Relaxed surfaces of SrRu2Sb2 (I4/mmm)

Miller indices refer to the conventional cell with roughly a = 4.4 Å, c = 12.2 Å. A slab's termination, or an adsorbate's site, needn't be the most stable one. Unless it was free, the lattice is the bulk crystal's, which may come from another functional.

A (001) slab (8 Ru, 8 Sb and 4 Sr atoms), relaxed in RPBE:
20
Lattice="6.4004 0 0 0 6.4004 0 0 0 26.9714" pbc="T T F"
Sr 0 0 8.216
Sb 3.2 0 9.169
Sb 0 3.2 9.169
Ru 1.602 1.602 10.567
Ru 4.798 1.602 10.567
Ru 1.602 4.798 10.567
Ru 4.798 4.798 10.567
Sb 3.2 3.2 11.846
Sb 0 0 11.873
Sr 3.2 0 13.486
Sr 0 3.2 13.486
Sb 0 0 15.126
Sb 3.2 3.2 15.098
Ru 1.598 1.598 16.404
Ru 4.802 1.598 16.404
Ru 1.598 4.802 16.404
Ru 4.802 4.802 16.404
Sb 3.2 0 17.803
Sb 0 3.2 17.803
Sr 3.2 3.2 18.756

A (001) slab with H added as an adsorbate (1 H, 8 Ru, 8 Sb and 4 Sr atoms), relaxed in RPBE with the first 11 atoms held:
21
Lattice="6.4004 0 0 0 6.4004 0 0 0 26.9714" pbc="T T F"
Sr 0 0 6.966
Sb 3.2 0 7.919
Sb 0 3.2 7.919
Ru 1.602 1.602 9.317
Ru 4.798 1.602 9.317
Ru 1.602 4.798 9.317
Ru 4.798 4.798 9.317
Sb 0 0 10.623
Sb 3.2 3.2 10.596
Sr 3.2 0 12.236
Sr 0 3.2 12.236
Sb 0.031 0.031 13.856
Sb 3.148 3.148 13.857
Ru 4.798 4.798 15.022
Ru 4.796 1.594 15.156
Ru 1.594 4.796 15.156
Ru 1.558 1.558 15.328
Sb 6.32 3.292 16.569
Sb 3.292 6.32 16.569
H 1.154 1.154 16.841
Sr 3.142 3.142 17.532

A (001) slab with H added as an adsorbate (1 H, 8 Ru, 8 Sb and 4 Sr atoms), relaxed in RPBE with the first 11 atoms held:
21
Lattice="6.4004 0 0 0 6.4004 0 0 0 26.9714" pbc="T T F"
Sr 0 0 6.966
Sb 3.2 0 7.919
Sb 0 3.2 7.919
Ru 1.602 1.602 9.317
Ru 4.798 1.602 9.317
Ru 1.602 4.798 9.317
Ru 4.798 4.798 9.317
Sb 0 0 10.623
Sb 3.2 3.2 10.596
Sr 3.2 0 12.236
Sr 0 3.2 12.236
Sb 6.389 0 13.807
Sb 3.222 3.2 13.897
Ru 1.56 1.608 15.122
Ru 1.56 4.793 15.122
Ru 4.808 1.528 15.266
Ru 4.808 4.872 15.266
H 5.273 0 16.135
Sb 0.013 3.2 16.614
Sb 2.984 0 16.654
Sr 3.208 3.2 17.544

A (001) slab with CH3 added as an adsorbate (1 C, 3 H, 8 Ru, 8 Sb and 4 Sr atoms), relaxed in RPBE with the first 11 atoms held:
24
Lattice="6.4004 0 0 0 6.4004 0 0 0 26.9714" pbc="T T F"
Sr 0 0 6.966
Sb 3.2 0 7.919
Sb 0 3.2 7.919
Ru 1.602 1.602 9.317
Ru 4.798 1.602 9.317
Ru 1.602 4.798 9.317
Ru 4.798 4.798 9.317
Sb 0 0 10.623
Sb 3.2 3.2 10.596
Sr 3.2 0 12.236
Sr 0 3.2 12.236
Sb 6.396 0 13.903
Sb 3.208 3.201 13.868
Ru 1.63 1.574 15.181
Ru 4.773 1.573 15.198
Ru 1.63 4.828 15.183
Ru 4.772 4.828 15.2
Sb 0.004 3.2 16.439
Sb 3.196 0.002 16.67
Sr 3.182 3.203 17.53
C 0.171 3.204 18.764
H 0.76 2.334 19.095
H 0.619 4.153 19.098
H 5.592 3.115 19.264

A (001) slab with CH3 added as an adsorbate (1 C, 3 H, 8 Ru, 8 Sb and 4 Sr atoms), relaxed in RPBE with the first 11 atoms held:
24
Lattice="6.4004 0 0 0 6.4004 0 0 0 26.9714" pbc="T T F"
Sr 0 0 6.966
Sb 3.2 0 7.919
Sb 0 3.2 7.919
Ru 1.602 1.602 9.317
Ru 4.798 1.602 9.317
Ru 1.602 4.798 9.317
Ru 4.798 4.798 9.317
Sb 0 0 10.623
Sb 3.2 3.2 10.596
Sr 3.2 0 12.236
Sr 0 3.2 12.236
Sb 0 0.001 13.835
Sb 3.201 3.2 13.817
Ru 1.6 1.598 15.103
Ru 4.802 1.598 15.103
Ru 1.599 4.801 15.101
Ru 4.803 4.801 15.102
Sb 0.002 3.201 16.462
Sb 3.2 6.398 16.462
Sr 3.205 3.191 17.949
C 3.144 3.426 20.522
H 3.733 4.301 20.845
H 2.105 3.556 20.87
H 3.563 2.525 21
